Relaxed structures from a DFT study of Al substituting for Si at the (131) twin boundary in C54 TiSi2

They can include metastable forms and reference structures, such as a clean host or a free molecule. Learned potentials proposed many of the starting structures, and made any amorphous part.

A periodic cell (AlSi95Ti48), relaxed in r2SCAN with the first 24 atoms held:
144
Lattice="6.2638 7.4844 0 -3.5063 7.4844 0 0 0 27.4326" pbc="T T T"
Ti 1.402 2.964 0.413
Si 0.336 5.353 0.404
Si -0.906 8.06 0.448
Si 3.979 8.061 0.448
Ti 2.78 10.448 0.413
Si 1.715 12.837 0.404
Si 0.205 0.773 0.925
Si 1.583 8.257 0.925
Ti -2.142 5.871 0.962
Ti 2.743 5.87 0.962
Si -1.057 3.393 1.124
Si 0.322 10.877 1.124
Si 1.327 4.375 25.55
Ti 0.109 6.912 25.626
Ti 4.994 6.912 25.626
Si 2.706 11.86 25.55
Si -0.995 9.371 25.68
Si 3.89 9.371 25.68
Si -2.344 6.435 25.895
Si 2.541 6.435 25.895
Si 0.037 1.687 26.008
Si 1.417 9.171 26.008
Ti -1.098 4.062 26.09
Ti 0.281 11.545 26.09
Ti 0.245 6.968 2.623
Ti 5.13 6.968 2.622
Si 1.447 4.495 2.731
Si -0.928 9.427 2.666
Si 3.956 9.426 2.665
Si 2.825 11.98 2.729
Ti 0.143 2.369 3.234
Si -1.004 4.826 3.23
Si 3.882 4.826 3.232
Ti 1.522 9.853 3.234
Si -2.203 7.362 3.295
Si 2.682 7.362 3.297
Ti 2.593 3.508 4.989
Si 1.415 5.983 4.965
Si 0.262 8.512 5.012
Si 5.146 8.512 5.011
Ti 3.97 10.992 4.987
Si 2.792 13.467 4.965
Ti -1.03 6.373 5.534
Ti 3.855 6.375 5.54
Si -2.185 8.845 5.506
Si 2.699 8.845 5.51
Si 0.15 3.891 5.568
Si 1.529 11.376 5.572
Si -1.132 2.484 7.214
Si 0.249 9.967 7.214
Si -2.295 5.025 7.29
Si 2.59 5.026 7.294
Ti -3.457 7.5 7.262
Ti 1.429 7.5 7.269
Ti 1.31 2.884 7.835
Si 0.143 5.369 7.793
Ti 2.687 10.367 7.841
Si 1.527 12.859 7.806
Si -1.019 7.891 7.867
Si 3.869 7.892 7.875
Ti -1.124 4.012 9.52
Si -2.298 6.491 9.528
Si 2.595 6.493 9.536
Ti 0.243 11.502 9.513
Si 0.013 1.52 9.556
Si 1.396 9.007 9.581
Si 1.313 4.396 10.122
Ti 0.141 6.86 10.137
Si -1.05 9.377 10.083
Si 3.812 9.388 10.105
Si 2.709 11.893 10.112
Ti 5.026 6.871 10.164
Si 0.04 3.083 11.832
Ti -2.271 8.029 11.909
Ti 2.64 7.998 11.941
Al 1.426 10.575 11.865
Si 3.754 5.538 11.968
Si -1.138 5.59 11.954
Si 0.169 8.459 12.169
Si 5.081 8.513 12.201
Si 1.329 5.771 12.281
Si 2.704 13.231 12.29
Ti 2.415 3.402 12.398
Ti 3.907 10.907 12.395
Si 1.041 2.118 14.137
Ti -0.018 4.525 14.127
Si 2.454 9.655 14.113
Si -1.21 6.919 14.162
Si 3.691 6.897 14.176
Ti 1.367 12.031 14.185
Si 1.19 6.744 14.583
Ti 0.034 9.132 14.637
Si 2.578 14.213 14.627
Ti 4.909 9.103 14.695
Si 2.438 4.115 14.842
Si 3.831 11.598 14.85
Ti -2.366 8.008 16.347
Ti 2.519 8.018 16.32
Si -1.189 5.555 16.388
Si 3.69 5.555 16.394
Si -0.061 2.998 16.451
Si 1.316 10.479 16.456
Ti 1.241 5.124 16.948
Si -1.117 10.151 16.941
Si 0.087 7.621 16.995
Si 4.965 7.617 17.016
Si 3.768 10.15 16.956
Ti 2.62 12.611 16.951
Si -0.035 1.502 18.686
Ti -1.21 3.98 18.71
Si -2.388 6.462 18.73
Si 2.498 6.463 18.726
Si 1.348 8.987 18.679
Ti 0.166 11.461 18.706
Si 0.061 6.129 19.217
Si 4.943 6.125 19.224
Ti -1.094 8.599 19.247
Si 1.231 3.593 19.284
Ti 3.789 8.598 19.255
Si 2.609 11.077 19.288
Si 2.508 4.996 20.927
Si 3.885 12.481 20.932
Ti 1.328 7.466 20.983
Ti 6.212 7.465 20.985
Si 0.165 9.939 21.012
Si 5.051 9.94 21.015
Si 1.235 2.11 21.514
Ti 0.068 4.599 21.544
Si 2.613 9.595 21.515
Ti 1.446 12.081 21.548
Si -1.112 7.075 21.58
Si 3.772 7.074 21.583
Ti 2.504 3.462 23.242
Si 0.158 8.466 23.246
Si 5.043 8.466 23.247
Ti 3.883 10.947 23.244
Si 1.353 5.95 23.275
Si 2.733 13.434 23.276
Si 0.06 3.075 23.835
Si -1.079 5.591 23.772
Si 3.805 5.591 23.773
Si 1.437 10.559 23.836
Ti -2.278 8.088 23.867
Ti 2.606 8.088 23.867

A periodic cell (AlSi95Ti48), relaxed in r2SCAN with the first 24 atoms held:
144
Lattice="6.2638 7.4844 0 -3.5063 7.4844 0 0 0 27.4326" pbc="T T T"
Ti 1.402 2.964 0.413
Si 0.336 5.353 0.404
Si -0.906 8.06 0.448
Si 3.979 8.061 0.448
Ti 2.78 10.448 0.413
Si 1.715 12.837 0.404
Si 0.205 0.773 0.925
Si 1.583 8.257 0.925
Ti -2.142 5.871 0.962
Ti 2.743 5.87 0.962
Si -1.057 3.393 1.124
Si 0.322 10.877 1.124
Si 1.327 4.375 25.55
Ti 0.109 6.912 25.626
Ti 4.994 6.912 25.626
Si 2.706 11.86 25.55
Si -0.995 9.371 25.68
Si 3.89 9.371 25.68
Si -2.344 6.435 25.895
Si 2.541 6.435 25.895
Si 0.037 1.687 26.008
Si 1.417 9.171 26.008
Ti -1.098 4.062 26.09
Ti 0.281 11.545 26.09
Ti 0.244 6.967 2.624
Ti 5.128 6.967 2.622
Si 1.446 4.494 2.731
Si -0.93 9.425 2.666
Si 3.954 9.424 2.664
Si 2.824 11.978 2.728
Ti 0.141 2.367 3.233
Si -1.006 4.823 3.23
Si 3.88 4.824 3.233
Ti 1.52 9.851 3.235
Si -2.205 7.36 3.296
Si 2.68 7.359 3.298
Ti 2.59 3.504 4.99
Si 1.411 5.981 4.968
Si 0.258 8.51 5.015
Si 5.141 8.51 5.009
Ti 3.967 10.988 4.984
Si 2.788 13.461 4.965
Ti -1.035 6.369 5.536
Ti 3.852 6.37 5.541
Si -2.19 8.842 5.507
Si 2.694 8.842 5.513
Si 0.146 3.886 5.562
Si 1.526 11.371 5.575
Si -1.135 2.49 7.212
Si 0.245 9.964 7.22
Si -2.304 5.02 7.292
Si 2.586 5.018 7.297
Ti -3.466 7.497 7.261
Ti 1.422 7.498 7.275
Ti 1.309 2.878 7.835
Si 0.14 5.356 7.78
Ti 2.678 10.362 7.85
Si 1.516 12.848 7.809
Si -1.027 7.895 7.871
Si 3.864 7.894 7.87
Ti -1.127 4.026 9.527
Si -2.31 6.489 9.519
Si 2.601 6.483 9.52
Ti 0.247 11.483 9.542
Si 0.024 1.523 9.564
Si 1.398 9 9.635
Si 1.317 4.39 10.123
Ti 0.14 6.826 10.077
Ti 5.026 6.873 10.149
Si -1.057 9.343 10.094
Si 3.838 9.379 10.053
Si 2.689 11.879 10.141
Si 0.046 3.104 11.851
Ti -2.327 8.046 11.921
Ti 2.694 8.05 11.912
Si 1.426 10.545 11.888
Si -1.134 5.633 11.959
Si 3.757 5.592 11.964
Al 0.181 8.379 12.21
Si 5.074 8.536 12.158
Si 1.336 5.818 12.257
Si 2.709 13.27 12.284
Ti 2.465 3.449 12.384
Ti 3.86 10.925 12.375
Si 1.078 2.148 14.129
Ti -0.01 4.549 14.123
Si 2.438 9.616 14.111
Ti 1.367 12.019 14.141
Si -1.2 6.947 14.169
Si 3.688 6.925 14.171
Si 1.202 6.783 14.568
Si 2.576 14.23 14.607
Ti 4.927 9.122 14.657
Ti 0.037 9.154 14.712
Si 2.441 4.136 14.842
Si 3.829 11.597 14.834
Ti -2.356 8.022 16.338
Ti 2.526 8.018 16.345
Si -0.052 3.011 16.439
Si -1.181 5.558 16.374
Si 3.701 5.562 16.39
Si 1.33 10.494 16.467
Si 3.78 10.158 16.939
Ti 2.632 12.622 16.941
Ti 1.249 5.136 16.951
Si 0.091 7.622 17.008
Si 4.976 7.628 17.004
Si -1.11 10.166 16.951
Si -0.026 1.513 18.678
Ti -1.205 3.986 18.704
Si -2.379 6.47 18.723
Si 2.505 6.469 18.73
Si 1.35 8.994 18.684
Ti 0.173 11.473 18.712
Si 0.067 6.133 19.221
Si 4.953 6.134 19.218
Ti 3.796 8.606 19.247
Si 1.236 3.6 19.287
Ti -1.09 8.606 19.253
Si 2.617 11.086 19.281
Si 2.511 5.002 20.931
Si 3.891 12.486 20.928
Ti 1.332 7.471 20.985
Ti 6.217 7.471 20.982
Si 0.171 9.945 21.015
Si 5.055 9.946 21.012
Si 1.238 2.116 21.514
Ti 0.071 4.603 21.546
Si 2.618 9.6 21.513
Ti 1.451 12.087 21.545
Si -1.109 7.079 21.58
Si 3.777 7.08 21.579
Ti 2.507 3.465 23.244
Si 0.16 8.469 23.247
Si 5.045 8.47 23.246
Ti 3.885 10.95 23.243
Si 1.355 5.953 23.277
Si 2.734 13.438 23.275
Si 0.061 3.077 23.835
Si -1.077 5.593 23.772
Si 3.808 5.593 23.771
Si 1.44 10.561 23.835
Ti -2.277 8.09 23.866
Ti 2.609 8.091 23.865

A periodic cell (AlSi95Ti48), relaxed in r2SCAN with the first 24 atoms held:
144
Lattice="6.2638 7.4844 0 -3.5063 7.4844 0 0 0 27.4326" pbc="T T T"
Ti 1.402 2.964 0.413
Si 0.336 5.353 0.404
Si -0.906 8.06 0.448
Si 3.979 8.061 0.448
Ti 2.78 10.448 0.413
Si 1.715 12.837 0.404
Si 0.205 0.773 0.925
Si 1.583 8.257 0.925
Ti -2.142 5.871 0.962
Ti 2.743 5.87 0.962
Si -1.057 3.393 1.124
Si 0.322 10.877 1.124
Si 1.327 4.375 25.55
Ti 0.109 6.912 25.626
Ti 4.994 6.912 25.626
Si 2.706 11.86 25.55
Si -0.995 9.371 25.68
Si 3.89 9.371 25.68
Si -2.344 6.435 25.895
Si 2.541 6.435 25.895
Si 0.037 1.687 26.008
Si 1.417 9.171 26.008
Ti -1.098 4.062 26.09
Ti 0.281 11.545 26.09
Ti 0.247 6.971 2.621
Ti 5.132 6.972 2.622
Si 1.448 4.499 2.73
Si -0.927 9.429 2.665
Si 3.958 9.43 2.666
Si 2.827 11.984 2.73
Ti 0.145 2.373 3.231
Si -1.001 4.829 3.228
Si 3.884 4.829 3.227
Ti 1.524 9.858 3.23
Si -2.201 7.366 3.293
Si 2.683 7.366 3.292
Ti 2.597 3.515 4.985
Si 1.419 5.99 4.964
Si 0.265 8.518 5.005
Si 5.149 8.522 5.011
Ti 3.975 11.001 4.987
Si 2.798 13.477 4.966
Ti -1.024 6.381 5.533
Ti 3.859 6.384 5.531
Si -2.181 8.853 5.503
Si 2.702 8.855 5.504
Si 0.155 3.901 5.568
Si 1.533 11.385 5.564
Si -1.123 2.499 7.212
Si 0.258 9.974 7.201
Si -2.285 5.038 7.295
Si 2.598 5.043 7.291
Ti -3.451 7.517 7.265
Ti 1.434 7.51 7.263
Ti 1.323 2.901 7.824
Si 0.153 5.381 7.801
Ti 2.692 10.384 7.83
Si 1.532 12.869 7.789
Si -1.008 7.9 7.861
Si 3.871 7.903 7.87
Ti -1.126 4.031 9.53
Si -2.271 6.51 9.531
Ti 0.255 11.487 9.485
Si 0.034 1.559 9.551
Si 2.623 6.499 9.569
Si 1.412 9.018 9.559
Si 1.335 4.411 10.139
Ti 0.154 6.88 10.147
Ti 5.077 6.916 10.098
Si -1.046 9.376 10.052
Si 3.844 9.384 10.06
Si 2.681 11.909 10.131
Si 0.023 3.084 11.843
Si 1.397 10.622 11.844
Al 3.752 5.569 11.898
Ti -2.241 8.063 11.909
Ti 2.622 8.091 11.924
Si -1.134 5.593 11.965
Si 0.201 8.536 12.172
Si 5.077 8.473 12.188
Si 1.321 5.79 12.321
Si 2.731 13.295 12.302
Ti 2.428 3.372 12.393
Ti 3.843 10.897 12.375
Si 1.037 2.115 14.145
Ti -0.033 4.514 14.14
Si 2.419 9.614 14.131
Si -1.235 6.908 14.172
Si 3.655 6.904 14.165
Ti 1.371 11.997 14.164
Si 1.157 6.71 14.655
Ti 0.013 9.096 14.68
Ti 4.897 9.099 14.684
Si 2.546 14.199 14.655
Si 2.438 4.107 14.826
Si 3.814 11.575 14.844
Ti 2.509 7.995 16.343
Si -1.203 5.54 16.389
Si 3.683 5.536 16.393
Ti -2.377 7.997 16.353
Si -0.073 2.984 16.454
Si 1.308 10.465 16.455
Si -1.126 10.141 16.946
Ti 1.231 5.111 16.953
Si 0.072 7.604 17.015
Si 4.956 7.603 17.017
Si 3.757 10.136 16.954
Ti 2.609 12.594 16.955
Si -0.041 1.494 18.686
Ti -1.219 3.969 18.711
Si -2.395 6.451 18.733
Si 2.49 6.452 18.731
Si 1.339 8.978 18.686
Ti 0.159 11.452 18.71
Si 0.053 6.117 19.226
Si 4.937 6.116 19.227
Si 1.223 3.585 19.288
Ti -1.102 8.59 19.255
Ti 3.782 8.589 19.258
Si 2.602 11.068 19.29
Si 2.502 4.989 20.931
Si 3.881 12.473 20.932
Ti 1.323 7.458 20.985
Ti 6.208 7.459 20.986
Si 0.161 9.933 21.016
Si 5.046 9.933 21.016
Si 1.23 2.105 21.517
Ti 0.062 4.591 21.55
Si 2.609 9.588 21.518
Si -1.117 7.068 21.584
Si 3.768 7.067 21.585
Ti 1.441 12.074 21.55
Ti 2.502 3.458 23.244
Si 0.156 8.462 23.248
Si 5.041 8.462 23.248
Ti 3.881 10.943 23.245
Si 1.351 5.946 23.277
Si 2.729 13.43 23.277
Si 0.057 3.072 23.837
Si -1.081 5.588 23.774
Si 3.803 5.588 23.775
Si 1.436 10.556 23.838
Ti -2.281 8.085 23.868
Ti 2.604 8.085 23.868

A periodic cell (AlSi95Ti48), relaxed in r2SCAN with the first 24 atoms held:
144
Lattice="6.2638 7.4844 0 -3.5063 7.4844 0 0 0 27.4326" pbc="T T T"
Ti 1.402 2.964 0.413
Si 0.336 5.353 0.404
Si -0.906 8.06 0.448
Si 3.979 8.061 0.448
Ti 2.78 10.448 0.413
Si 1.715 12.837 0.404
Si 0.205 0.773 0.925
Si 1.583 8.257 0.925
Ti -2.142 5.871 0.962
Ti 2.743 5.87 0.962
Si -1.057 3.393 1.124
Si 0.322 10.877 1.124
Si 1.327 4.375 25.55
Ti 0.109 6.912 25.626
Ti 4.994 6.912 25.626
Si 2.706 11.86 25.55
Si -0.995 9.371 25.68
Si 3.89 9.371 25.68
Si -2.344 6.435 25.895
Si 2.541 6.435 25.895
Si 0.037 1.687 26.008
Si 1.417 9.171 26.008
Ti -1.098 4.062 26.09
Ti 0.281 11.545 26.09
Ti 0.247 6.97 2.621
Ti 5.132 6.971 2.621
Si 1.449 4.498 2.729
Si -0.927 9.428 2.664
Si 3.958 9.428 2.665
Si 2.827 11.983 2.729
Ti 0.146 2.372 3.23
Si -1.001 4.829 3.227
Si 3.884 4.829 3.227
Ti 1.524 9.857 3.23
Si -2.201 7.365 3.292
Si 2.684 7.364 3.292
Ti 2.597 3.514 4.985
Si 1.42 5.989 4.962
Si 0.266 8.517 5.006
Si 5.152 8.517 5.006
Ti 3.976 10.998 4.985
Si 2.799 13.474 4.962
Ti -1.025 6.38 5.532
Ti 3.861 6.38 5.531
Si -2.18 8.852 5.501
Si 2.705 8.852 5.5
Si 0.155 3.899 5.564
Si 1.534 11.383 5.563
Si -1.12 2.495 7.207
Si 0.258 9.979 7.206
Si -2.286 5.036 7.291
Si 2.599 5.036 7.29
Ti -3.449 7.509 7.258
Ti 1.436 7.509 7.257
Ti 1.32 2.895 7.823
Si 0.153 5.381 7.794
Ti 2.698 10.379 7.822
Si 1.532 12.864 7.792
Si -1.009 7.9 7.859
Si 3.876 7.9 7.858
Ti -1.12 4.027 9.517
Si -2.28 6.508 9.524
Si 2.604 6.507 9.522
Si 1.412 9.022 9.548
Ti 0.26 11.511 9.514
Si 0.032 1.54 9.55
Si -1.036 9.383 10.049
Si 3.847 9.383 10.05
Si 1.326 4.415 10.116
Ti 0.157 6.885 10.149
Ti 5.041 6.885 10.143
Si 2.705 11.901 10.116
Si 0.052 3.105 11.816
Si 1.433 10.586 11.805
Si 3.759 5.584 11.945
Ti -2.225 8.06 11.888
Ti 2.66 8.052 11.891
Si -1.131 5.595 11.959
Si 0.228 8.529 12.192
Si 5.112 8.527 12.184
Si 1.348 5.798 12.309
Si 2.724 13.295 12.308
Ti 2.479 3.412 12.359
Ti 3.856 10.904 12.37
Si 1.036 2.117 14.103
Ti -0.04 4.509 14.118
Si 3.645 6.903 14.144
Si 2.41 9.597 14.101
Ti 1.354 11.978 14.092
Si -1.239 6.906 14.153
Si 1.164 6.675 14.701
Ti 0.012 9.086 14.696
Ti 4.89 9.088 14.678
Si 2.506 14.15 14.719
Si 2.417 4.078 14.82
Si 3.804 11.557 14.841
Ti -2.371 8.006 16.335
Ti 2.493 8.035 16.34
Si -0.078 2.98 16.435
Si -1.207 5.545 16.369
Al 3.683 5.526 16.411
Si 1.297 10.511 16.443
Ti 1.174 5.098 16.958
Si 0.066 7.604 17.024
Si 4.967 7.623 17.017
Si 3.759 10.14 16.957
Si -1.123 10.165 16.953
Ti 2.665 12.592 16.973
Si -0.04 1.496 18.68
Ti -1.218 3.98 18.7
Si 2.499 6.443 18.685
Si -2.385 6.468 18.733
Si 1.344 8.976 18.681
Ti 0.16 11.427 18.75
Si 0.063 6.121 19.225
Si 4.935 6.111 19.197
Si 1.217 3.59 19.292
Ti -1.098 8.601 19.261
Ti 3.783 8.587 19.262
Si 2.61 11.067 19.292
Si 2.498 4.994 20.933
Si 3.881 12.479 20.929
Ti 1.325 7.461 20.987
Ti 6.206 7.46 20.98
Si 0.163 9.928 21.03
Si 5.046 9.938 21.014
Si 1.228 2.107 21.52
Si 2.611 9.589 21.52
Ti 1.44 12.076 21.546
Ti 0.061 4.594 21.554
Si -1.117 7.073 21.585
Si 3.768 7.067 21.583
Ti 2.501 3.46 23.247
Si 5.04 8.463 23.246
Ti 3.881 10.944 23.246
Si 1.352 5.947 23.278
Si 0.155 8.462 23.252
Si 2.729 13.431 23.274
Si 0.056 3.072 23.838
Si -1.083 5.59 23.775
Si 3.803 5.59 23.772
Si 1.435 10.558 23.837
Ti -2.282 8.085 23.869
Ti 2.604 8.086 23.868

A periodic cell (AlSi95Ti48), relaxed in r2SCAN with the first 24 atoms held:
144
Lattice="6.2638 7.4844 0 -3.5063 7.4844 0 0 0 27.4326" pbc="T T T"
Ti 1.402 2.964 0.413
Si 0.336 5.353 0.404
Si -0.906 8.06 0.448
Si 3.979 8.061 0.448
Ti 2.78 10.448 0.413
Si 1.715 12.837 0.404
Si 0.205 0.773 0.925
Si 1.583 8.257 0.925
Ti -2.142 5.871 0.962
Ti 2.743 5.87 0.962
Si -1.057 3.393 1.124
Si 0.322 10.877 1.124
Si 1.327 4.375 25.55
Ti 0.109 6.912 25.626
Ti 4.994 6.912 25.626
Si 2.706 11.86 25.55
Si -0.995 9.371 25.68
Si 3.89 9.371 25.68
Si -2.344 6.435 25.895
Si 2.541 6.435 25.895
Si 0.037 1.687 26.008
Si 1.417 9.171 26.008
Ti -1.098 4.062 26.09
Ti 0.281 11.545 26.09
Ti 0.245 6.967 2.62
Ti 5.13 6.967 2.62
Si 1.447 4.495 2.728
Si -0.928 9.426 2.664
Si 3.956 9.425 2.663
Si 2.825 11.979 2.727
Ti 0.143 2.368 3.23
Si -1.003 4.825 3.228
Si 3.882 4.825 3.229
Ti 1.522 9.853 3.231
Si -2.203 7.361 3.292
Si 2.682 7.36 3.293
Ti 2.593 3.506 4.984
Si 1.416 5.982 4.962
Si 0.262 8.51 5.005
Si 5.146 8.51 5.005
Ti 3.971 10.992 4.983
Si 2.793 13.466 4.961
Ti -1.03 6.371 5.529
Ti 3.856 6.373 5.533
Si -2.186 8.843 5.499
Si 2.699 8.845 5.503
Si 0.15 3.89 5.562
Si 1.529 11.376 5.565
Si -1.13 2.484 7.205
Si 0.251 9.969 7.206
Si -2.294 5.026 7.288
Si 2.591 5.025 7.29
Ti -3.458 7.499 7.256
Ti 1.429 7.499 7.259
Ti 1.31 2.883 7.821
Si 0.145 5.368 7.789
Ti 2.69 10.369 7.827
Si 1.523 12.853 7.797
Si -1.017 7.889 7.853
Si 3.869 7.89 7.861
Si 0.02 1.526 9.546
Ti -1.129 4.015 9.513
Si -2.291 6.495 9.519
Si 2.598 6.494 9.525
Ti 0.252 11.496 9.524
Si 1.406 9.006 9.552
Si -1.048 9.36 10.036
Si 1.315 4.403 10.111
Ti 0.149 6.869 10.131
Ti 5.032 6.87 10.143
Si 3.837 9.37 10.057
Si 2.697 11.888 10.12
Si 0.038 3.088 11.814
Si 1.435 10.569 11.842
Si -1.134 5.592 11.947
Ti 2.646 8.032 11.901
Ti -2.243 8.051 11.899
Si 3.752 5.568 11.974
Si 0.214 8.502 12.159
Si 5.091 8.511 12.185
Ti 2.475 3.378 12.316
Si 1.346 5.765 12.307
Si 2.719 13.28 12.286
Ti 3.855 10.904 12.377
Si 1.046 2.155 14.097
Ti -0.087 4.513 14.102
Si -1.223 6.899 14.148
Si 2.434 9.595 14.117
Ti 1.406 12.003 14.119
Si 3.65 6.876 14.17
Si 1.165 6.658 14.69
Ti 0.029 9.081 14.653
Ti 4.9 9.084 14.679
Si 2.551 14.186 14.651
Al 2.421 4.191 14.815
Si 3.808 11.566 14.85
Ti -2.371 8.015 16.322
Ti 2.508 8.011 16.343
Si -0.046 3.02 16.4
Si 3.693 5.547 16.438
Si -1.205 5.551 16.376
Si 1.284 10.501 16.411
Ti 1.217 5.139 17.01
Si 0.073 7.612 17.016
Si 4.964 7.61 17.008
Si -1.124 10.136 16.982
Si 3.762 10.142 16.954
Ti 2.62 12.598 16.963
Si -0.032 1.506 18.678
Ti -1.212 3.984 18.703
Si -2.387 6.467 18.73
Si 2.502 6.474 18.745
Si 1.346 8.992 18.682
Ti 0.166 11.465 18.72
Si 0.058 6.134 19.23
Si 4.949 6.131 19.229
Si 1.226 3.593 19.294
Ti -1.097 8.605 19.254
Ti 3.794 8.605 19.254
Si 2.609 11.078 19.288
Si 2.505 4.999 20.937
Si 3.886 12.485 20.931
Ti 1.328 7.47 20.993
Ti 6.214 7.468 20.988
Si 0.167 9.941 21.019
Si 5.054 9.943 21.014
Si 1.235 2.113 21.52
Si 2.615 9.599 21.515
Ti 0.066 4.6 21.553
Si -1.113 7.079 21.585
Si 3.774 7.078 21.585
Ti 1.446 12.084 21.551
Ti 2.505 3.464 23.246
Si 5.043 8.469 23.247
Ti 3.884 10.949 23.243
Si 1.353 5.952 23.281
Si 0.158 8.468 23.252
Si 2.731 13.436 23.278
Si 0.059 3.076 23.838
Si -1.081 5.592 23.775
Si 3.806 5.592 23.774
Si 1.438 10.56 23.837
Ti -2.279 8.089 23.869
Ti 2.606 8.089 23.867

A periodic cell (AlSi95Ti48), relaxed in r2SCAN with the first 24 atoms held:
144
Lattice="6.2638 7.4844 0 -3.5063 7.4844 0 0 0 27.4326" pbc="T T T"
Ti 1.402 2.964 0.413
Si 0.336 5.353 0.404
Si -0.906 8.06 0.448
Si 3.979 8.061 0.448
Ti 2.78 10.448 0.413
Si 1.715 12.837 0.404
Si 0.205 0.773 0.925
Si 1.583 8.257 0.925
Ti -2.142 5.871 0.962
Ti 2.743 5.87 0.962
Si -1.057 3.393 1.124
Si 0.322 10.877 1.124
Si 1.327 4.375 25.55
Ti 0.109 6.912 25.626
Ti 4.994 6.912 25.626
Si 2.706 11.86 25.55
Si -0.995 9.371 25.68
Si 3.89 9.371 25.68
Si -2.344 6.435 25.895
Si 2.541 6.435 25.895
Si 0.037 1.687 26.008
Si 1.417 9.171 26.008
Ti -1.098 4.062 26.09
Ti 0.281 11.545 26.09
Ti 0.243 6.969 2.621
Ti 5.128 6.969 2.621
Si 1.445 4.496 2.729
Si -0.93 9.426 2.664
Si 3.955 9.426 2.664
Si 2.824 11.981 2.729
Ti 0.141 2.37 3.232
Si -1.006 4.826 3.229
Si 3.88 4.826 3.23
Ti 1.52 9.854 3.232
Si -2.205 7.362 3.294
Si 2.68 7.362 3.294
Ti 2.59 3.509 4.986
Si 1.411 5.984 4.963
Si 0.258 8.513 5.008
Si 5.143 8.512 5.008
Ti 3.968 10.993 4.986
Si 2.79 13.469 4.963
Ti -1.033 6.374 5.535
Ti 3.852 6.374 5.535
Si -2.19 8.846 5.504
Si 2.695 8.846 5.504
Si 0.147 3.892 5.567
Si 1.526 11.377 5.566
Si -1.134 2.488 7.209
Si 0.245 9.972 7.208
Si -2.3 5.028 7.293
Si 2.586 5.028 7.293
Ti -3.462 7.502 7.263
Ti 1.423 7.502 7.263
Ti 1.305 2.886 7.83
Si 0.139 5.37 7.796
Ti 2.684 10.37 7.83
Si 1.518 12.855 7.796
Si -1.022 7.895 7.863
Si 3.863 7.894 7.863
Ti -1.133 4.015 9.526
Si -2.295 6.497 9.526
Si 2.591 6.495 9.525
Ti 0.245 11.5 9.526
Si 0.014 1.53 9.56
Si 1.394 9.014 9.559
Si -1.061 9.369 10.05
Si 1.311 4.404 10.118
Ti 0.142 6.871 10.136
Ti 5.027 6.872 10.137
Si 3.827 9.369 10.053
Si 2.69 11.888 10.115
Si 0.044 3.09 11.845
Si 1.424 10.579 11.843
Ti -2.253 8.058 11.925
Ti 2.63 8.057 11.919
Si -1.141 5.598 11.958
Si 3.743 5.597 11.956
Si 0.195 8.515 12.146
Si 5.08 8.511 12.166
Si 1.331 5.791 12.279
Si 2.709 13.276 12.275
Ti 2.468 3.422 12.364
Ti 3.851 10.908 12.362
Ti -0.023 4.523 14.119
Si 2.45 9.619 14.133
Ti 1.356 12.002 14.116
Si 1.08 2.143 14.179
Si -1.213 6.9 14.157
Si 3.661 6.902 14.166
Si 1.177 6.707 14.633
Ti 0.05 9.097 14.619
Si 2.54 14.181 14.617
Ti 4.913 9.094 14.652
Si 2.44 4.12 14.819
Si 3.817 11.589 14.825
Ti -2.413 7.951 16.308
Ti 2.507 7.99 16.34
Si -0.085 2.996 16.426
Si -1.202 5.543 16.376
Si 3.683 5.499 16.411
Si 1.322 10.486 16.429
Ti 1.218 5.15 16.942
Si 3.761 10.141 16.936
Ti 2.621 12.604 16.941
Si 0.049 7.638 17
Si 4.945 7.6 16.995
Al -1.122 10.106 16.979
Si -0.011 1.501 18.648
Ti -1.207 3.97 18.704
Si -2.385 6.45 18.723
Si 2.498 6.465 18.73
Si 1.326 9.001 18.665
Ti 0.203 11.491 18.741
Si 0.064 6.118 19.218
Si 4.955 6.139 19.224
Ti 3.793 8.604 19.242
Si 1.256 3.582 19.253
Ti -1.094 8.567 19.298
Si 2.622 11.081 19.278
Si 2.507 4.996 20.927
Si 3.892 12.477 20.93
Ti 1.326 7.469 20.981
Ti 6.221 7.47 20.981
Si 0.172 9.943 21.022
Si 5.058 9.937 21.01
Si 1.239 2.115 21.516
Ti 0.07 4.594 21.546
Si 2.619 9.596 21.51
Ti 1.448 12.086 21.544
Si -1.109 7.066 21.591
Si 3.775 7.077 21.578
Ti 2.506 3.464 23.247
Si 0.159 8.467 23.249
Si 5.045 8.468 23.243
Ti 3.886 10.946 23.242
Si 1.353 5.952 23.276
Si 2.734 13.435 23.276
Si 0.06 3.074 23.836
Si -1.079 5.588 23.776
Si 3.806 5.594 23.771
Si 1.44 10.56 23.834
Ti -2.277 8.088 23.868
Ti 2.608 8.089 23.867
